Relaxed structures from a DFT study of interstitial N in InGaZnO4 (P2/m)

They can include metastable forms and reference structures, such as a clean host or a free molecule. Learned potentials proposed many of the starting structures, and made any amorphous part.

A periodic cell (Ga24In24NO96Zn24, net moment 1 μB), relaxed in HSE06:
169
Lattice="-6.6269 -7.6318 8.5523 -6.6422 7.5823 -8.6074 -3.3892 -9.5682 -8.6349" pbc="T T T"
O -10.024 -1.92 -14.822
Ga -8.449 -2.975 -14.661
O -6.685 -5.788 -12.752
O -10.016 -0.048 -12.756
O -9.999 -5.761 -12.679
O -11.667 -2.906 -12.669
O -8.38 -2.934 -12.745
O -8.317 2.808 -12.661
In -11.659 -4.801 -11.675
In -8.354 -4.835 -11.658
In -10.019 -1.961 -11.666
In -6.689 -1.965 -11.655
In -8.342 0.891 -11.662
O -11.708 -6.714 -10.744
O -6.711 -3.88 -10.655
O -8.365 -1.023 -10.661
O -8.358 -6.739 -10.554
O -10.007 -3.862 -10.543
Zn -11.709 -6.78 -8.761
Ga -14.99 -6.788 -8.672
Zn -5.029 -6.737 -8.668
Zn -6.687 -3.884 -8.676
Zn -8.34 -1.02 -8.694
Ga -6.75 -9.586 -8.621
Ga -8.388 -6.749 -8.611
Ga -10.027 -3.895 -8.608
Ga -5.011 -0.997 -8.603
Ga -6.662 1.856 -8.597
O -6.766 -7.708 -8.414
O -8.414 -4.865 -8.416
O -10.058 -2.001 -8.398
O -6.728 3.736 -8.42
Ga -13.462 -9.676 -8.316
O -13.402 -7.748 -8.335
O -9.994 -7.674 -8.341
O -11.619 -4.836 -8.32
O -4.972 -4.795 -8.297
O -6.623 -1.925 -8.296
O -8.285 0.926 -8.286
O -6.77 -9.602 -6.458
O -8.407 -6.755 -6.466
O -10.044 -3.899 -6.462
O -11.694 -1.038 -6.452
O -5.03 -0.999 -6.47
O -6.658 1.853 -6.505
O -8.33 4.708 -6.454
O -13.432 -9.661 -6.377
O -15.053 -6.771 -6.441
O -13.253 -3.856 -6.375
O -3.404 -3.87 -6.437
O -6.613 -3.839 -6.372
O -9.969 -9.545 -6.326
O -11.603 -6.706 -6.335
O -4.973 -6.68 -6.339
O -8.245 -0.973 -6.315
O -9.907 1.915 -6.315
Ga -8.368 -10.513 -6.157
Ga -10.004 -7.675 -6.152
Ga -11.64 -4.831 -6.16
Ga -6.62 -1.952 -6.208
Ga -8.269 0.935 -6.221
O -4.918 4.705 -6.2
Zn -11.657 -10.576 -6.071
Zn -5.07 -10.512 -6.055
Zn -13.335 -7.665 -6.071
Zn -6.695 -7.667 -6.067
Ga -3.367 -7.643 -6.093
Zn -8.335 -4.817 -6.07
Ga -5 -4.8 -6.137
Zn -9.982 -1.96 -6.097
Zn -3.337 -1.93 -6.061
Zn -4.973 0.932 -6.047
Zn -6.644 3.764 -6.027
O -6.699 -13.281 -4.278
O -6.567 -1.985 -4.264
O -8.204 0.976 -4.311
O -8.357 -10.527 -4.209
O -9.994 -7.667 -4.204
O -11.644 -4.818 -4.219
O -5.01 -4.8 -4.194
O -13.321 -1.989 -4.24
O -9.974 -13.391 -4.092
O -11.644 -10.538 -4.091
O -13.289 -7.679 -4.093
O -6.661 -7.641 -4.08
O -8.298 -4.779 -4.084
O -9.948 -1.912 -4.097
O -3.308 -1.921 -4.075
O -11.568 0.903 -4.089
O -4.937 0.954 -4.072
In -8.185 -1.004 -3.328
In -9.905 1.979 -3.312
In -11.702 -1.052 -3.15
In -11.658 -12.455 -3.092
In -8.352 -12.419 -3.077
In -10.001 -9.576 -3.101
In -6.695 -9.559 -3.078
In -11.642 -6.72 -3.095
In -8.334 -6.704 -3.087
In -5.02 -6.695 -3.061
In -13.309 -3.895 -3.097
In -6.649 -3.851 -3.062
In -9.972 -3.839 -3.079
In -3.345 -3.835 -3.067
In -4.953 -0.973 -3.073
In -1.69 -0.966 -3.057
In -6.619 1.886 -3.056
In -3.302 1.887 -3.032
O -11.671 -14.376 -2.1
O -6.714 -11.474 -2.075
O -8.36 -8.622 -2.087
O -9.995 -5.76 -2.092
O -3.372 -5.742 -2.055
O -11.677 -2.969 -2.103
O -5.008 -2.895 -2.069
O -6.628 -0.067 -2.129
O -9.352 0.303 -2.084
O -8.292 -14.356 -2.01
O -9.999 -11.483 -1.976
O -11.646 -8.633 -1.985
O -13.309 -5.793 -1.982
O -6.662 -5.747 -1.952
O -8.291 -2.834 -2.001
O -5.025 -8.598 -1.94
O -1.688 -2.868 -1.936
O -3.324 -0.014 -1.933
N -10.411 -0.308 -1.558
Zn -6.68 -11.488 -0.092
Zn -8.327 -8.61 -0.105
Zn -9.966 -5.735 -0.101
Zn -3.35 -5.723 -0.086
Zn -11.644 -2.912 -0.119
Ga -8.329 -2.874 -0.051
Zn -5.012 -2.858 -0.081
Zn -6.695 -0.032 -0.144
Zn -0.033 -0.019 -0.061
Ga -10.004 -11.502 -0.037
Ga -5.028 -8.607 -0.008
Ga -6.675 -5.742 -0.008
Ga -1.683 -2.862 0.005
O -11.674 -6.749 0.126
O -8.4 -12.49 0.157
O -10.035 -9.618 0.156
O -5.059 -6.722 0.2
O -6.729 -3.859 0.163
O -1.753 -0.986 0.217
O -9.94 -15.292 0.253
O -6.622 -9.54 0.294
O -8.266 -6.674 0.283
O -9.921 -3.789 0.262
O -3.293 -3.785 0.316
O -8.371 -1.02 0.293
O -4.971 -0.92 0.298
O -11.742 -1.064 0.532
O -6.684 -5.756 2.139
O -8.253 -8.565 2.234
O -9.887 -5.71 2.228
O -8.34 -2.939 2.188
O -4.939 -2.82 2.24
Ga -6.652 -9.554 2.42
Ga -8.281 -6.684 2.446
Ga -3.309 -3.771 2.411
Zn -8.33 -12.425 2.511
Zn -4.983 -6.68 2.518
Ga -9.929 -3.845 2.494
Zn -6.635 -3.827 2.558
O -8.281 -6.688 4.382
In -6.605 -5.738 5.542
O -6.707 -7.655 6.508

A periodic cell (Ga24In24NO96Zn24, charge +1, net moment 2 μB), relaxed in HSE06:
169
Lattice="-6.6269 -7.6318 8.5523 -6.6422 7.5823 -8.6074 -3.3892 -9.5682 -8.6349" pbc="T T T"
O -9.998 -1.938 -14.85
Ga -8.432 -2.969 -14.628
O -6.684 -5.776 -12.756
O -10.003 -0.058 -12.767
O -10 -5.756 -12.673
O -11.659 -2.901 -12.673
O -8.375 -2.934 -12.723
O -8.321 2.787 -12.665
In -11.656 -4.792 -11.667
In -10.016 -1.961 -11.659
In -8.353 -4.836 -11.639
In -6.686 -1.966 -11.619
In -8.347 0.889 -11.64
O -11.726 -6.734 -10.757
O -8.358 -6.744 -10.556
O -6.71 -3.886 -10.637
O -8.372 -1.023 -10.644
O -10.01 -3.859 -10.534
Zn -11.7 -6.776 -8.764
Ga -14.989 -6.8 -8.691
Zn -5.025 -6.747 -8.668
Zn -13.324 -3.915 -8.704
Zn -6.685 -3.891 -8.66
Zn -8.34 -1.013 -8.682
Ga -6.737 -9.585 -8.62
Ga -8.387 -6.751 -8.609
Ga -10.028 -3.898 -8.601
Ga -5.008 -0.994 -8.587
Ga -6.659 1.869 -8.582
O -13.397 -7.794 -8.403
O -6.764 -7.708 -8.409
O -8.417 -4.869 -8.413
O -10.068 -1.994 -8.378
O -6.704 3.757 -8.429
O -9.995 -7.674 -8.349
O -11.618 -4.844 -8.33
O -4.967 -4.806 -8.296
O -6.626 -1.924 -8.291
O -8.288 0.936 -8.274
Ga -13.404 -9.646 -8.185
O -6.76 -9.612 -6.47
O -15.031 -6.796 -6.473
O -8.412 -6.764 -6.465
O -10.048 -3.905 -6.462
O -5.026 -0.997 -6.476
O -6.666 1.865 -6.49
O -8.324 4.716 -6.472
O -13.26 -3.875 -6.404
O -3.396 -3.878 -6.441
O -6.61 -3.849 -6.381
O -11.713 -1.045 -6.388
O -13.398 -9.645 -6.289
O -9.975 -9.551 -6.35
O -11.613 -6.712 -6.345
O -4.957 -6.695 -6.346
O -8.239 -0.972 -6.295
O -9.907 1.926 -6.283
Ga -8.365 -10.512 -6.159
Ga -11.645 -4.833 -6.158
Ga -6.612 -1.96 -6.221
Ga -8.274 0.938 -6.219
O -4.918 4.73 -6.219
Zn -5.058 -10.511 -6.054
Ga -10.007 -7.678 -6.144
Zn -6.691 -7.671 -6.079
Ga -3.354 -7.657 -6.101
Zn -8.335 -4.824 -6.072
Ga -4.994 -4.811 -6.149
Zn -9.982 -1.961 -6.127
Zn -3.339 -1.935 -6.059
Zn -4.973 0.937 -6.052
Zn -11.627 -10.584 -6
Zn -13.329 -7.639 -6.003
Zn -6.641 3.779 -6.022
O -6.695 -13.243 -4.294
O -6.543 -2.001 -4.277
O -8.23 0.959 -4.292
O -8.363 -10.516 -4.214
O -10.002 -7.671 -4.201
O -11.651 -4.814 -4.215
O -5.009 -4.808 -4.206
O -9.978 -13.39 -4.096
O -13.288 -7.675 -4.052
O -6.663 -7.642 -4.092
O -8.302 -4.775 -4.086
O -9.949 -1.895 -4.105
O -3.315 -1.922 -4.076
O -11.556 0.893 -4.1
O -4.944 0.949 -4.072
O -11.637 -10.538 -4.049
In -11.774 -1.092 -3.358
In -8.152 -1.031 -3.373
In -9.911 2.024 -3.371
In -11.656 -12.461 -3.067
In -8.358 -12.407 -3.082
In -9.997 -9.57 -3.07
In -6.696 -9.557 -3.09
In -11.639 -6.716 -3.073
In -8.334 -6.702 -3.091
In -5.018 -6.7 -3.085
In -13.322 -3.907 -3.087
In -6.643 -3.865 -3.064
In -9.975 -3.836 -3.081
In -3.348 -3.84 -3.08
In -4.951 -0.975 -3.066
In -6.617 1.888 -3.058
In -1.704 -0.971 -3.045
In -3.303 1.888 -3.046
O -11.668 -14.392 -2.103
O -6.714 -11.468 -2.079
O -8.351 -8.615 -2.083
O -9.996 -5.749 -2.091
O -3.383 -5.746 -2.058
O -11.681 -2.893 -2.147
O -5.009 -2.898 -2.072
O -6.655 -0.07 -2.135
N -9.49 0.23 -2.066
O -8.286 -14.36 -2.034
O -9.992 -11.488 -1.969
O -11.644 -8.625 -1.966
O -13.309 -5.783 -1.966
O -6.655 -5.754 -1.956
O -8.293 -2.829 -2.018
O -5.024 -8.593 -1.949
O -1.694 -2.877 -1.937
O -3.322 -0.009 -1.934
O -10.472 -0.338 -1.592
Zn -8.335 -8.602 -0.101
Zn -9.97 -5.727 -0.099
Zn -3.352 -5.721 -0.098
Zn -11.634 -2.882 -0.148
Ga -8.337 -2.871 -0.064
Zn -5.012 -2.858 -0.087
Zn -6.679 -0.028 -0.139
Ga -9.998 -11.509 -0.03
Ga -5.029 -8.604 -0.033
Ga -6.68 -5.736 -0.014
Ga -1.676 -2.859 0.003
O -8.395 -12.508 0.145
O -11.675 -6.74 0.141
O -9.933 -15.309 0.226
O -10.034 -9.625 0.152
O -5.059 -6.726 0.221
O -6.737 -3.851 0.151
O -9.931 -3.778 0.241
O -8.407 -0.995 0.223
O -1.725 -0.977 0.19
O -6.615 -9.536 0.294
O -8.27 -6.662 0.279
O -3.289 -3.787 0.317
O -4.964 -0.918 0.285
O -11.636 -1.008 0.502
O -6.691 -5.743 2.136
O -8.269 -8.557 2.204
O -9.888 -5.692 2.232
O -8.346 -2.91 2.159
O -4.945 -2.816 2.229
Ga -6.68 -9.57 2.372
Ga -8.286 -6.679 2.439
Ga -3.308 -3.756 2.392
Zn -8.329 -12.443 2.508
Zn -4.989 -6.671 2.483
Ga -9.93 -3.828 2.493
Zn -6.643 -3.818 2.554
O -6.762 -9.622 4.32
O -8.276 -6.698 4.38
In -6.605 -5.742 5.534
O -6.643 -7.697 6.463
Zn -6.625 -7.661 8.461

A periodic cell (Ga24In24NO96Zn24, charge +3), relaxed in HSE06:
169
Lattice="-6.6269 -7.6318 8.5523 -6.6422 7.5823 -8.6074 -3.3892 -9.5682 -8.6349" pbc="T T T"
O -10.056 -2.039 -15.004
Ga -8.387 -2.939 -14.717
O -8.813 0.602 -14.349
N -9.163 0.41 -13.154
O -13.325 -5.828 -12.869
O -6.713 -5.771 -12.815
O -8.436 -2.895 -12.776
O -10.033 -5.814 -12.69
O -11.631 -2.929 -12.606
O -8.254 2.808 -12.606
In -11.703 -4.892 -11.676
In -8.357 -4.859 -11.721
In -6.692 -1.957 -11.667
In -10.029 -2.14 -11.417
In -8.127 1.016 -11.144
O -6.731 -3.88 -10.695
O -8.402 -1.042 -10.702
O -11.747 -6.787 -10.648
O -8.347 -6.736 -10.572
O -10.019 -4.025 -10.502
Zn -5.161 -6.651 -8.833
O -8.212 0.969 -8.78
Zn -11.694 -6.744 -8.67
Zn -6.696 -3.856 -8.709
Ga -13.387 -9.586 -8.615
Ga -8.37 -6.746 -8.63
Ga -10.005 -3.92 -8.555
Ga -11.658 -1.034 -8.59
Zn -8.327 -1.01 -8.647
Ga -5.022 -1.009 -8.587
O -6.765 -7.731 -8.463
O -10.045 -2.023 -8.525
Ga -6.609 1.897 -8.541
O -8.38 -4.874 -8.388
O -6.702 3.776 -8.358
O -13.512 -7.674 -8.262
O -9.977 -7.651 -8.32
O -11.63 -4.817 -8.264
O -4.988 -4.787 -8.294
O -6.629 -1.934 -8.297
Ga -3.73 -7.862 -6.645
O -8.388 -6.751 -6.456
O -10.015 -3.855 -6.483
O -11.646 -1.033 -6.514
O -6.771 1.808 -6.505
O -13.409 -9.633 -6.435
O -9.951 -9.56 -6.382
O -6.724 -9.597 -6.431
O -5.089 -6.695 -6.416
O -3.426 -3.898 -6.403
O -13.232 -3.816 -6.359
O -5.059 -1.014 -6.442
O -8.269 -0.9 -6.432
O -9.849 1.852 -6.426
O -8.354 4.69 -6.448
O -11.572 -6.698 -6.344
O -6.612 -3.806 -6.321
O -4.942 4.767 -6.279
Ga -8.329 -10.524 -6.187
Ga -9.96 -7.686 -6.159
Ga -11.612 -4.796 -6.161
Ga -6.655 -1.926 -6.15
Zn -11.66 -10.557 -6.09
Zn -8.318 -4.811 -6.075
Ga -5.037 -4.802 -6.123
Zn -3.359 -1.921 -6.074
Zn -5 0.925 -6.066
Zn -5.104 -10.59 -5.977
Zn -13.113 -7.793 -5.971
Zn -6.762 -7.694 -5.991
Zn -9.953 -1.938 -6.037
Ga -8.295 0.911 -5.974
Zn -6.656 3.772 -6.045
O -3.583 -7.77 -4.444
O -13.265 -1.928 -4.257
O -10.013 -13.364 -4.17
O -8.345 -10.499 -4.228
O -9.969 -7.691 -4.218
O -5.02 -4.871 -4.186
O -11.593 -4.784 -4.245
O -6.695 -1.909 -4.211
O -11.636 -10.509 -4.105
O -8.302 -4.786 -4.093
O -9.91 -1.894 -4.076
O -3.319 -1.937 -4.092
O -11.573 0.923 -4.145
O -8.293 0.904 -4.122
O -5.008 0.945 -4.084
O -13.262 -7.63 -4.033
O -6.625 -7.632 -4.017
In -8.356 -12.412 -3.228
In -11.674 -12.437 -3.15
In -9.998 -9.585 -3.064
In -6.698 -9.581 -3.058
In -11.57 -6.705 -3.118
In -8.345 -6.704 -3.081
In -13.235 -3.803 -3.136
In -9.957 -3.833 -3.079
In -6.677 -3.813 -3.115
In -3.339 -3.839 -3.088
In -11.604 -0.972 -3.122
In -4.997 -0.981 -3.105
In -1.684 -0.975 -3.092
In -9.953 1.862 -3.113
In -3.338 1.875 -3.112
In -8.306 -0.985 -2.976
In -6.626 1.875 -2.982
In -5.152 -6.636 -2.838
O -11.689 -14.375 -2.2
O -8.363 -14.323 -2.116
O -6.747 -11.53 -2.077
O -8.355 -8.629 -2.074
O -9.973 -5.751 -2.088
O -3.403 -5.772 -2.1
O -11.619 -2.856 -2.101
O -5.021 -2.907 -2.106
O -9.969 -11.528 -1.975
O -11.643 -8.623 -1.968
O -13.047 -5.62 -1.95
O -1.662 -2.873 -1.951
O -6.643 -0.053 -2.034
O -3.333 -0.023 -1.989
O -5.002 -8.593 -1.949
O -6.756 -5.677 -1.898
O -8.306 -2.881 -1.935
O -9.986 0.024 -1.913
Ga -8.34 -14.318 -0.3
Zn -13.272 -0.179 -0.254
Zn -6.686 -11.491 -0.096
Zn -8.333 -8.621 -0.092
Zn -9.975 -5.749 -0.109
Zn -3.339 -5.728 -0.051
Zn -11.617 -2.895 -0.12
Zn -4.994 -2.871 -0.124
Ga -3.337 -0.028 -0.057
Ga -10.009 -11.521 -0.045
Ga -6.699 -5.723 0.042
Ga -8.334 -2.877 0.008
Ga -1.685 -2.87 -0.011
Zn -6.635 -0.029 -0.05
O -9.924 -15.241 0.141
O -5.072 -6.716 0.128
O -10.041 -9.647 0.179
O -11.663 -6.758 0.204
O -6.707 -3.836 0.226
O -8.388 -0.981 0.201
O -1.736 -0.988 0.155
O -8.411 -12.573 0.33
O -6.617 -9.549 0.275
O -8.284 -6.68 0.311
O -9.93 -3.812 0.291
O -3.291 -3.792 0.296
O -11.58 -0.954 0.317
O -4.914 -0.947 0.32
O -6.682 -5.771 2.133
O -8.358 -2.897 2.135
O -8.253 -8.583 2.217
O -9.917 -5.706 2.248
O -4.899 -2.836 2.292
Ga -6.624 -9.508 2.417
Ga -8.309 -6.693 2.401
Ga -9.95 -3.832 2.43
Ga -3.3 -3.82 2.424
Zn -4.968 -6.678 2.491
Zn -6.635 -3.808 2.479
Zn -8.312 -12.175 2.618
O -8.315 -6.71 4.337
In -6.658 -5.735 5.374
O -6.656 -7.619 6.434

A periodic cell (Ga24In24NO96Zn24, charge +5), relaxed in HSE06:
169
Lattice="-6.6269 -7.6318 8.5523 -6.6422 7.5823 -8.6074 -3.3892 -9.5682 -8.6349" pbc="T T T"
O -10.007 -2.032 -14.97
Ga -8.351 -2.941 -14.708
O -13.328 -5.817 -12.907
O -10.013 -0.096 -12.852
O -6.716 -5.812 -12.796
O -8.361 -2.962 -12.759
O -8.21 2.26 -12.849
O -10.004 -5.81 -12.703
O -11.661 -2.932 -12.715
In -11.677 -4.844 -11.752
In -8.378 -4.886 -11.653
In -10.023 -2.004 -11.711
In -6.693 -2.168 -11.57
In -8.36 0.856 -10.769
O -11.745 -6.744 -10.739
O -8.31 -1.161 -10.661
O -6.696 -4.022 -10.622
O -10.041 -3.909 -10.563
O -8.369 -6.76 -10.537
Zn -11.63 -6.681 -8.82
Zn -10.055 -9.566 -8.689
Zn -5.031 -6.722 -8.677
Ga -6.722 -9.593 -8.622
Ga -8.374 -6.742 -8.597
Ga -10.031 -3.901 -8.622
Zn -6.688 -3.923 -8.631
Ga -5.045 -0.999 -8.606
O -8.256 0.922 -8.639
Ga -8.315 4.687 -8.598
O -13.441 -7.711 -8.453
Zn -8.333 -1.126 -8.54
Ga -6.612 1.878 -8.503
O -6.686 3.748 -8.467
O -6.748 -7.707 -8.416
O -8.427 -4.861 -8.399
O -10.07 -2.023 -8.421
O -10.014 -7.624 -8.291
O -11.658 -4.805 -8.267
O -4.933 -4.794 -8.272
O -6.6 -1.969 -8.335
O -6.717 -9.617 -6.503
Zn -12.997 -7.866 -6.522
O -8.396 -6.74 -6.46
O -11.682 -1.052 -6.466
O -5.053 -0.987 -6.475
O -6.734 1.805 -6.518
O -8.322 4.653 -6.495
O -10.039 -3.889 -6.439
O -8.24 -0.927 -6.413
O -9.85 1.858 -6.425
O -13.381 -9.645 -6.296
O -9.977 -9.526 -6.34
O -5.034 -6.66 -6.341
O -6.605 -3.812 -6.348
O -3.437 -3.794 -6.341
O -4.929 4.758 -6.316
Ga -8.348 -10.51 -6.216
O -11.59 -6.674 -6.231
O -13.234 -3.811 -6.215
Zn -11.655 -10.578 -6.077
Zn -5.079 -10.595 -6.073
Ga -3.605 -7.801 -6.093
Ga -9.966 -7.656 -6.129
Zn -6.736 -7.688 -6.083
O -14.681 -6.525 -6.085
Ga -11.619 -4.787 -6.12
Zn -8.327 -4.803 -6.064
Ga -5.002 -4.773 -6.122
Zn -9.981 -1.958 -6.063
Ga -6.624 -1.937 -6.117
Zn -3.377 -1.865 -5.981
Ga -8.287 0.904 -6.012
Zn -4.978 0.925 -6.007
Zn -6.627 3.77 -6.027
N -14.429 -6.376 -4.869
O -8.353 -10.5 -4.279
O -13.772 -7.24 -4.293
O -10.009 -13.405 -4.18
O -10.013 -7.634 -4.18
O -4.988 -4.773 -4.174
O -13.286 -1.968 -4.162
O -6.653 -1.921 -4.201
O -8.281 0.912 -4.164
O -11.666 -10.541 -4.085
O -6.653 -7.656 -4.105
O -11.648 -4.809 -4.148
O -8.287 -4.786 -4.085
O -9.918 -1.912 -4.095
O -11.583 0.914 -4.146
O -4.979 0.95 -4.05
O -3.326 -1.923 -4.005
In -8.358 -12.418 -3.282
In -11.663 -12.518 -3.158
In -10 -9.567 -3.158
In -9.954 1.879 -3.168
In -6.688 -9.565 -3.124
In -8.277 -6.703 -3.07
In -5.011 -6.708 -3.128
In -9.904 -3.807 -3.067
In -6.681 -3.837 -3.061
In -11.601 -0.962 -3.118
In -8.285 -0.992 -3.054
In -11.487 -6.632 -2.956
In -13.134 -3.772 -2.955
In -3.498 -3.743 -2.951
In -1.672 -0.96 -3.007
In -5.018 -0.936 -3.033
In -6.629 1.88 -3.014
In -3.316 1.873 -3.021
O -6.742 -11.517 -2.183
O -11.639 -14.413 -2.099
O -8.372 -14.334 -2.118
O -9.992 -11.507 -2.087
O -11.785 -8.563 -2.102
O -8.366 -8.645 -2.12
O -3.43 -5.656 -2.059
O -4.983 -8.598 -1.981
O -6.626 -5.75 -1.965
O -13.206 -5.719 -2.012
O -9.889 -5.704 -2.033
O -1.675 -3.019 -2.025
O -11.536 -2.829 -2.031
O -5.111 -2.83 -2.013
O -9.956 0.01 -2.014
O -6.687 -0.019 -2.034
O -8.29 -2.86 -1.93
O -3.33 -0.027 -1.926
Ga -8.371 -14.331 -0.306
Zn -6.619 -11.444 -0.269
Ga -10.07 -11.467 -0.223
Ga -9.977 -0.076 -0.155
Zn -8.328 -8.642 -0.133
Zn -13.257 -0.053 -0.091
O -10.078 -9.621 0.047
Ga -5.035 -8.632 -0.034
Zn -9.929 -5.751 -0.042
Ga -6.68 -5.771 -0.026
Zn -3.423 -5.702 0.048
Zn -11.584 -2.874 -0.037
Ga -8.322 -2.892 0.015
Zn -5.041 -2.85 -0.029
O -8.417 -12.484 0.127
O -11.665 -6.758 0.074
O -1.71 -1.022 0.117
O -5.067 -6.753 0.19
O -6.725 -3.891 0.209
O -8.397 -0.986 0.214
O -6.625 -9.577 0.274
O -8.252 -6.724 0.291
O -9.909 -3.818 0.317
O -3.301 -3.77 0.272
O -11.534 -0.919 0.335
O -4.96 -0.91 0.334
O -9.808 -15.185 0.498
Zn -8.321 -11.991 2.043
O -6.695 -5.794 2.144
O -8.342 -2.91 2.15
O -8.261 -8.61 2.248
O -9.909 -5.736 2.218
O -4.911 -2.839 2.25
Ga -8.293 -6.715 2.423
Ga -9.932 -3.85 2.449
Ga -3.299 -3.81 2.416
Ga -6.628 -9.504 2.489
Zn -4.989 -6.699 2.487
Zn -6.638 -3.852 2.472
O -8.321 -6.731 4.374
In -6.655 -5.763 5.398
O -6.63 -7.617 6.534

A periodic cell (Ga24In24NO96Zn24, charge +4, net moment 1 μB), relaxed in HSE06:
169
Lattice="-6.6269 -7.6318 8.5523 -6.6422 7.5823 -8.6074 -3.3892 -9.5682 -8.6349" pbc="T T T"
O -9.961 -1.959 -14.917
Ga -8.347 -2.938 -14.715
O -13.325 -5.823 -12.899
O -6.708 -5.81 -12.798
O -8.34 -2.954 -12.769
O -8.166 2.311 -12.789
O -10.003 -5.815 -12.71
O -11.655 -2.93 -12.706
O -9.993 -0.079 -12.728
In -8.371 -4.883 -11.671
In -11.676 -4.848 -11.748
In -10.02 -2.007 -11.687
In -6.698 -2.149 -11.565
In -8.391 0.849 -10.915
O -11.736 -6.748 -10.726
O -6.695 -4.014 -10.626
O -10.028 -3.915 -10.569
O -8.311 -1.176 -10.64
O -8.356 -6.759 -10.543
Zn -11.627 -6.696 -8.792
Zn -4.991 -6.735 -8.673
O -8.274 0.917 -8.712
Ga -6.707 -9.588 -8.619
Ga -8.352 -6.744 -8.601
Ga -10.025 -3.898 -8.624
Zn -6.685 -3.921 -8.634
Zn -8.337 -1.099 -8.565
Ga -5.052 -0.997 -8.611
Ga -8.309 4.701 -8.596
Ga -6.642 1.866 -8.548
O -13.434 -7.705 -8.444
O -6.719 -7.701 -8.411
O -8.421 -4.865 -8.4
O -10.072 -2.022 -8.422
O -6.697 3.743 -8.433
O -9.984 -7.636 -8.307
O -11.65 -4.801 -8.29
O -4.941 -4.805 -8.276
O -6.605 -1.968 -8.32
O -6.708 -9.61 -6.494
Zn -13.077 -7.823 -6.465
O -8.374 -6.753 -6.462
O -10.039 -3.892 -6.452
O -11.689 -1.054 -6.47
O -5.055 -0.996 -6.461
O -6.759 1.796 -6.531
O -8.321 4.686 -6.477
O -13.369 -9.656 -6.413
O -9.967 -9.538 -6.355
O -3.434 -3.798 -6.386
O -8.251 -0.925 -6.417
O -9.851 1.861 -6.425
O -11.58 -6.683 -6.299
O -4.957 -6.662 -6.294
O -13.242 -3.817 -6.271
O -6.605 -3.819 -6.345
O -4.93 4.759 -6.309
Ga -8.334 -10.509 -6.211
Ga -9.96 -7.664 -6.153
Zn -11.648 -10.576 -6.085
Zn -5.039 -10.547 -6.071
Zn -6.683 -7.678 -6.081
Ga -11.627 -4.795 -6.146
Zn -8.33 -4.812 -6.072
Ga -4.996 -4.776 -6.116
Zn -9.986 -1.961 -6.065
Ga -6.634 -1.939 -6.126
Ga -3.445 -7.705 -6.009
O -14.826 -6.619 -6.047
Zn -3.373 -1.875 -5.995
Ga -8.298 0.901 -5.999
Zn -4.996 0.927 -6.032
Zn -6.634 3.763 -6.048
N -14.227 -6.277 -4.9
O -8.354 -10.499 -4.272
O -13.673 -7.257 -4.255
O -10.008 -13.398 -4.177
O -10.028 -7.647 -4.205
O -11.641 -4.807 -4.187
O -4.996 -4.764 -4.172
O -13.3 -1.975 -4.186
O -6.67 -1.921 -4.204
O -8.288 0.905 -4.151
O -11.674 -10.533 -4.095
O -6.656 -7.651 -4.099
O -8.298 -4.79 -4.091
O -9.926 -1.913 -4.092
O -11.58 0.906 -4.142
O -4.981 0.95 -4.061
O -3.326 -1.933 -4.015
In -8.354 -12.416 -3.27
In -10.007 -9.569 -3.15
In -11.661 -12.511 -3.147
In -6.688 -9.563 -3.115
In -8.303 -6.706 -3.083
In -5.026 -6.703 -3.098
In -9.931 -3.823 -3.08
In -6.687 -3.837 -3.072
In -11.612 -0.977 -3.108
In -5.018 -0.942 -3.05
In -9.953 1.869 -3.146
In -11.547 -6.649 -3.024
In -13.182 -3.812 -3.025
In -3.489 -3.754 -2.956
In -8.298 -0.998 -3.032
In -1.672 -0.966 -3.016
In -6.626 1.879 -3.012
In -3.313 1.871 -3.03
O -6.739 -11.516 -2.171
O -11.636 -14.414 -2.105
O -8.366 -14.33 -2.119
O -9.994 -11.504 -2.069
O -11.776 -8.571 -2.093
O -8.374 -8.641 -2.122
O -9.935 -5.73 -2.061
O -11.581 -2.862 -2.062
O -5.008 -8.608 -1.963
O -13.21 -5.719 -2.002
O -6.651 -5.747 -1.964
O -3.458 -5.64 -2.032
O -1.678 -2.999 -2.014
O -5.111 -2.831 -2.02
O -9.968 -0.001 -1.982
O -6.68 -0.026 -2.04
O -8.305 -2.88 -1.939
O -3.328 -0.029 -1.928
Ga -8.354 -14.324 -0.302
Ga -10.064 -11.469 -0.186
Zn -6.633 -11.443 -0.243
Zn -9.999 -17.166 -0.117
Zn -8.339 -8.631 -0.134
Zn -9.953 -5.754 -0.072
Zn -11.603 -2.887 -0.07
Ga -9.979 -0.08 -0.096
Zn -6.651 -0.01 -0.059
Ga -5.039 -8.629 -0.024
Ga -6.683 -5.768 -0.026
Zn -3.405 -5.704 0.032
Ga -8.326 -2.9 0.007
Zn -5.031 -2.852 -0.037
O -8.412 -12.483 0.136
O -10.083 -9.614 0.05
O -11.68 -6.761 0.106
O -1.691 -1.003 0.138
O -5.073 -6.746 0.196
O -6.721 -3.887 0.208
O -8.378 -1.003 0.188
O -6.638 -9.564 0.276
O -8.266 -6.708 0.287
O -9.919 -3.821 0.303
O -3.291 -3.762 0.29
O -11.561 -0.941 0.319
O -4.939 -0.913 0.332
O -9.797 -15.18 0.471
Zn -8.332 -12.104 2.103
O -6.7 -5.79 2.148
O -8.347 -2.912 2.143
O -8.271 -8.599 2.238
O -9.917 -5.731 2.22
O -4.909 -2.837 2.258
Ga -8.303 -6.707 2.419
Ga -9.938 -3.849 2.444
Ga -3.29 -3.801 2.418
Ga -6.643 -9.515 2.463
Zn -4.991 -6.698 2.487
Zn -6.638 -3.846 2.473
O -8.322 -6.73 4.37
In -6.651 -5.762 5.395
O -6.637 -7.617 6.525
